Relaxed structures from a DFT study of these cases:
- Cu (Fm-3m)
- pseudomorphic Cu on Ni(100)

They can include metastable forms and reference structures, such as a clean host or a free molecule. Learned potentials proposed many of the starting structures, and made any amorphous part.

Whole layers (CuNi9, net moment 6.5 μB), relaxed in r2SCAN+rVV10 with the first 2 atoms held:
10
Lattice="2.4508 0 0 0 2.4508 0 0 0 35.9" pbc="T T F"
Ni 0 0 2
Ni 1.225 1.225 3.733
Ni 0 0 5.477
Ni 1.225 1.225 7.211
Ni 0 0 8.942
Ni 1.225 1.225 10.672
Ni 0 0 12.409
Ni 1.225 1.225 14.142
Ni 0 0 15.857
Cu 1.225 1.225 17.616

Whole layers (CuNi9, net moment 5.5 μB), relaxed in PBEsol with the first 2 atoms held:
10
Lattice="2.4489 0 0 0 2.4489 0 0 0 35.872" pbc="T T F"
Ni 0 0 1.998
Ni 1.224 1.224 3.73
Ni 0 0 5.468
Ni 1.224 1.224 7.202
Ni 0 0 8.935
Ni 1.224 1.224 10.666
Ni 0 0 12.401
Ni 1.224 1.224 14.131
Ni 0 0 15.85
Cu 1.224 1.224 17.605

Whole layers (CuNi9, net moment 5.5 μB), relaxed in rev-vdW-DF2 with the first 2 atoms held:
10
Lattice="2.473 0 0 0 2.473 0 0 0 36.2253" pbc="T T F"
Ni 0 0 2.018
Ni 1.236 1.236 3.767
Ni 0 0 5.522
Ni 1.236 1.236 7.273
Ni 0 0 9.023
Ni 1.236 1.236 10.771
Ni 0 0 12.523
Ni 1.236 1.236 14.27
Ni 0 0 16.006
Cu 1.236 1.236 17.789

Whole layers (CuNi9, net moment 5.8 μB), relaxed in RPBE with the first 2 atoms held:
10
Lattice="2.5128 0 0 0 2.5128 0 0 0 36.8083" pbc="T T F"
Ni 0 0 2.051
Ni 1.256 1.256 3.827
Ni 0 0 5.612
Ni 1.256 1.256 7.39
Ni 0 0 9.167
Ni 1.256 1.256 10.942
Ni 0 0 12.723
Ni 1.256 1.256 14.499
Ni 0 0 16.26
Cu 1.256 1.256 18.068

Whole layers (Cu2Ni9, net moment 5.5 μB), relaxed in PBEsol with the first 2 atoms held:
11
Lattice="2.4489 0 0 0 2.4489 0 0 0 35.872" pbc="T T F"
Ni 0 0 1.998
Ni 1.224 1.224 3.73
Ni 0 0 5.468
Ni 1.224 1.224 7.202
Ni 0 0 8.934
Ni 1.224 1.224 10.665
Ni 0 0 12.398
Ni 1.224 1.224 14.131
Ni 0 0 15.844
Cu 1.224 1.224 17.652
Cu 0 0 19.452

Whole layers (Cu2Ni9, net moment 5.5 μB), relaxed in rev-vdW-DF2 with the first 2 atoms held:
11
Lattice="2.473 0 0 0 2.473 0 0 0 36.2253" pbc="T T F"
Ni 0 0 2.018
Ni 1.236 1.236 3.767
Ni 0 0 5.522
Ni 1.236 1.236 7.273
Ni 0 0 9.022
Ni 1.237 1.237 10.771
Ni 0 0 12.521
Ni 1.237 1.237 14.271
Ni 0 0 16
Cu 1.237 1.237 17.831
Cu 0 0 19.665

Whole layers (Cu2Ni9, net moment 5.8 μB), relaxed in RPBE with the first 2 atoms held:
11
Lattice="2.5128 0 0 0 2.5128 0 0 0 36.8083" pbc="T T F"
Ni 0 0 2.051
Ni 1.256 1.256 3.827
Ni 0 0 5.612
Ni 1.256 1.256 7.391
Ni 0 0 9.168
Ni 1.256 1.256 10.944
Ni 0 0 12.723
Ni 1.256 1.256 14.502
Ni 0 0 16.255
Cu 1.256 1.256 18.122
Cu 0 0 19.984

Whole layers (Cu2Ni9, net moment 6.5 μB), relaxed in r2SCAN+rVV10 with the first 2 atoms held:
11
Lattice="2.4508 0 0 0 2.4508 0 0 0 35.9" pbc="T T F"
Ni 0 0 2
Ni 1.225 1.225 3.733
Ni 0 0 5.479
Ni 1.225 1.225 7.213
Ni 0 0 8.946
Ni 1.225 1.225 10.678
Ni 0 0 12.415
Ni 1.225 1.225 14.151
Ni 0 0 15.859
Cu 1.226 1.226 17.673
Cu 0 0 19.472

Whole layers (Cu2Ni9, net moment 6.6 μB), relaxed in r2SCAN+rVV10 with the first 2 atoms held:
11
Lattice="2.4508 0 0 0 2.4508 0 0 0 35.9" pbc="T T F"
Ni 0 0 2
Ni 1.225 1.225 3.733
Ni 0 0 5.479
Ni 1.225 1.225 7.214
Ni 0 0 8.947
Ni 1.225 1.225 10.679
Ni 0 0 12.417
Ni 1.225 1.225 14.153
Ni 0 0 15.861
Cu 1.225 1.225 17.665
Cu 0 1.225 19.757

Whole layers (Cu2Ni9, net moment 6.6 μB), relaxed in r2SCAN+rVV10 with the first 2 atoms held:
11
Lattice="2.4508 0 0 0 2.4508 0 0 0 35.9" pbc="T T F"
Ni 0 0 2
Ni 1.225 1.225 3.733
Ni 0 0 5.477
Ni 1.225 1.225 7.211
Ni 0 0 8.941
Ni 1.225 1.225 10.672
Ni 0 0 12.407
Ni 1.225 1.225 14.146
Ni 0 0 15.846
Cu 1.225 0 17.943
Cu 0 1.225 19.736

Whole layers (Cu2Ni9, net moment 6.6 μB), relaxed in r2SCAN+rVV10 with the first 2 atoms held:
11
Lattice="2.4508 0 0 0 2.4508 0 0 0 35.9" pbc="T T F"
Ni 0 0 2
Ni 1.225 1.225 3.733
Ni 0 0 5.478
Ni 1.225 1.225 7.213
Ni 0 0 8.945
Ni 1.225 1.225 10.676
Ni 2.45 0 12.413
Ni 1.225 1.225 14.151
Ni 2.45 0 15.851
Cu 1.225 0 17.936
Cu 2.45 0 20.021

Whole layers (Cu3Ni9, net moment 5.5 μB), relaxed in PBEsol with the first 2 atoms held:
12
Lattice="2.4489 0 0 0 2.4489 0 0 0 35.872" pbc="T T F"
Ni 0 0 1.998
Ni 1.224 1.224 3.73
Ni 2.447 2.447 5.469
Ni 1.22 1.22 7.204
Ni 2.443 2.443 8.937
Ni 1.218 1.218 10.67
Ni 2.441 2.441 12.404
Ni 1.216 1.216 14.136
Ni 2.44 2.44 15.852
Cu 1.216 1.216 17.652
Cu 2.44 2.44 19.502
Cu 1.216 1.216 21.3

Whole layers (Cu3Ni9, net moment 5.5 μB), relaxed in rev-vdW-DF2 with the first 2 atoms held:
12
Lattice="2.473 0 0 0 2.473 0 0 0 36.2253" pbc="T T F"
Ni 0 0 2.018
Ni 1.236 1.236 3.767
Ni 2.472 2.472 5.523
Ni 1.234 1.234 7.274
Ni 2.469 2.469 9.023
Ni 1.231 1.231 10.772
Ni 2.467 2.467 12.524
Ni 1.23 1.23 14.272
Ni 2.466 2.466 16.005
Cu 1.229 1.229 17.827
Cu 2.465 2.465 19.705
Cu 1.228 1.228 21.538

Whole layers (Cu3Ni9, net moment 5.8 μB), relaxed in RPBE with the first 2 atoms held:
12
Lattice="2.5128 0 0 0 2.5128 0 0 0 36.8083" pbc="T T F"
Ni 0 0 2.051
Ni 1.256 1.256 3.827
Ni 0 0 5.612
Ni 1.256 1.256 7.391
Ni 2.512 2.512 9.167
Ni 1.256 1.256 10.944
Ni 2.512 2.512 12.723
Ni 1.255 1.255 14.5
Ni 2.511 2.511 16.257
Cu 1.255 1.255 18.114
Cu 2.511 2.511 20.029
Cu 1.255 1.255 21.889

Whole layers (Cu3Ni9, net moment 6.5 μB), relaxed in r2SCAN+rVV10 with the first 2 atoms held:
12
Lattice="2.4508 0 0 0 2.4508 0 0 0 35.9" pbc="T T F"
Ni 0 0 2
Ni 1.225 1.225 3.733
Ni 0 0 5.478
Ni 1.226 1.225 7.212
Ni 0.001 0 8.943
Ni 1.226 1.225 10.675
Ni 0.001 0 12.411
Ni 1.226 1.225 14.145
Ni 0.001 0 15.854
Cu 1.227 1.225 17.66
Cu 0.002 1.225 19.768
Cu 1.227 1.225 21.851

Whole layers (Cu3Ni9, net moment 6.5 μB), relaxed in r2SCAN+rVV10 with the first 2 atoms held:
12
Lattice="2.4508 0 0 0 2.4508 0 0 0 35.9" pbc="T T F"
Ni 0 0 2
Ni 1.225 1.225 3.733
Ni 0 0 5.478
Ni 1.225 1.226 7.212
Ni 0 0.001 8.944
Ni 1.225 1.227 10.676
Ni 2.45 0.001 12.414
Ni 1.225 1.227 14.148
Ni 2.45 0.001 15.858
Cu 1.225 1.227 17.663
Cu 2.45 0.003 19.51
Cu 1.225 1.229 21.308

Whole layers (Cu3Ni9, net moment 6.6 μB), relaxed in r2SCAN+rVV10 with the first 2 atoms held:
12
Lattice="2.4508 0 0 0 2.4508 0 0 0 35.9" pbc="T T F"
Ni 0 0 2
Ni 1.225 1.225 3.733
Ni 2.45 0 5.478
Ni 1.224 1.225 7.212
Ni 2.449 0 8.944
Ni 1.224 1.225 10.676
Ni 2.449 0 12.412
Ni 1.223 1.225 14.15
Ni 2.448 0 15.85
Cu 1.222 0 17.947
Cu 2.447 1.225 19.782
Cu 1.221 1.225 21.875

Whole layers (Cu3Ni9, net moment 6.6 μB), relaxed in r2SCAN+rVV10 with the first 2 atoms held:
12
Lattice="2.4508 0 0 0 2.4508 0 0 0 35.9" pbc="T T F"
Ni 0 0 2
Ni 1.225 1.225 3.733
Ni 0 0 5.478
Ni 1.225 1.225 7.212
Ni 0 0 8.943
Ni 1.226 1.225 10.675
Ni 0 0 12.411
Ni 1.226 1.225 14.148
Ni 0 0 15.85
Cu 1.226 0 17.938
Cu 0 0 20.05
Cu 1.225 1.225 21.842

Whole layers (Cu3Ni9, net moment 6.6 μB), relaxed in r2SCAN+rVV10 with the first 2 atoms held:
12
Lattice="2.4508 0 0 0 2.4508 0 0 0 35.9" pbc="T T F"
Ni 0 0 2
Ni 1.225 1.225 3.733
Ni 0 0 5.477
Ni 1.225 1.225 7.211
Ni 0 0 8.942
Ni 1.225 1.225 10.673
Ni 0 0 12.409
Ni 1.225 1.225 14.145
Ni 0 0 15.845
Cu 1.225 0 17.933
Cu 0 0 20.034
Cu 1.225 0 22.117

Whole layers (CuNi9, net moment 5 μB), relaxed in r2SCAN+rVV10 with the first 2 atoms held:
10
Lattice="2.4508 0 0 0 2.4508 0 0 0 35.9" pbc="T T F"
Ni 0 0 2
Ni 1.225 1.225 3.733
Ni 0 0 5.477
Ni 1.225 1.225 7.211
Ni 0 0 8.941
Ni 1.225 1.225 10.676
Ni 0 0 12.412
Ni 1.225 1.225 14.12
Cu 0 0 15.94
Ni 1.225 1.225 17.737

Whole layers (CuNi9, net moment 5.5 μB), relaxed in PBEsol with the first 2 atoms held:
10
Lattice="2.4489 0 0 0 2.4489 0 0 0 35.872" pbc="T T F"
Ni 0 0 1.998
Ni 1.224 1.224 3.73
Ni 0 0 5.467
Ni 1.224 1.224 7.2
Ni 0 0 8.933
Ni 1.224 1.224 10.664
Ni 0 0 12.397
Ni 1.224 1.224 14.108
Cu 0 0 15.922
Ni 1.224 1.224 17.684

Whole layers (CuNi9, net moment 5.5 μB), relaxed in rev-vdW-DF2 with the first 2 atoms held:
10
Lattice="2.473 0 0 0 2.473 0 0 0 36.2253" pbc="T T F"
Ni 0 0 2.018
Ni 1.236 1.236 3.767
Ni 0 0 5.522
Ni 1.236 1.236 7.272
Ni 0 0 9.022
Ni 1.236 1.236 10.77
Ni 0 0 12.521
Ni 1.236 1.236 14.249
Cu 0 0 16.086
Ni 1.236 1.236 17.876

Whole layers (CuNi9, net moment 5.8 μB), relaxed in RPBE with the first 2 atoms held:
10
Lattice="2.5128 0 0 0 2.5128 0 0 0 36.8083" pbc="T T F"
Ni 0 0 2.051
Ni 1.256 1.256 3.827
Ni 0 0 5.612
Ni 1.256 1.256 7.39
Ni 0 0 9.167
Ni 1.256 1.256 10.944
Ni 0 0 12.723
Ni 1.256 1.256 14.476
Cu 0 0 16.35
Ni 1.256 1.256 18.167
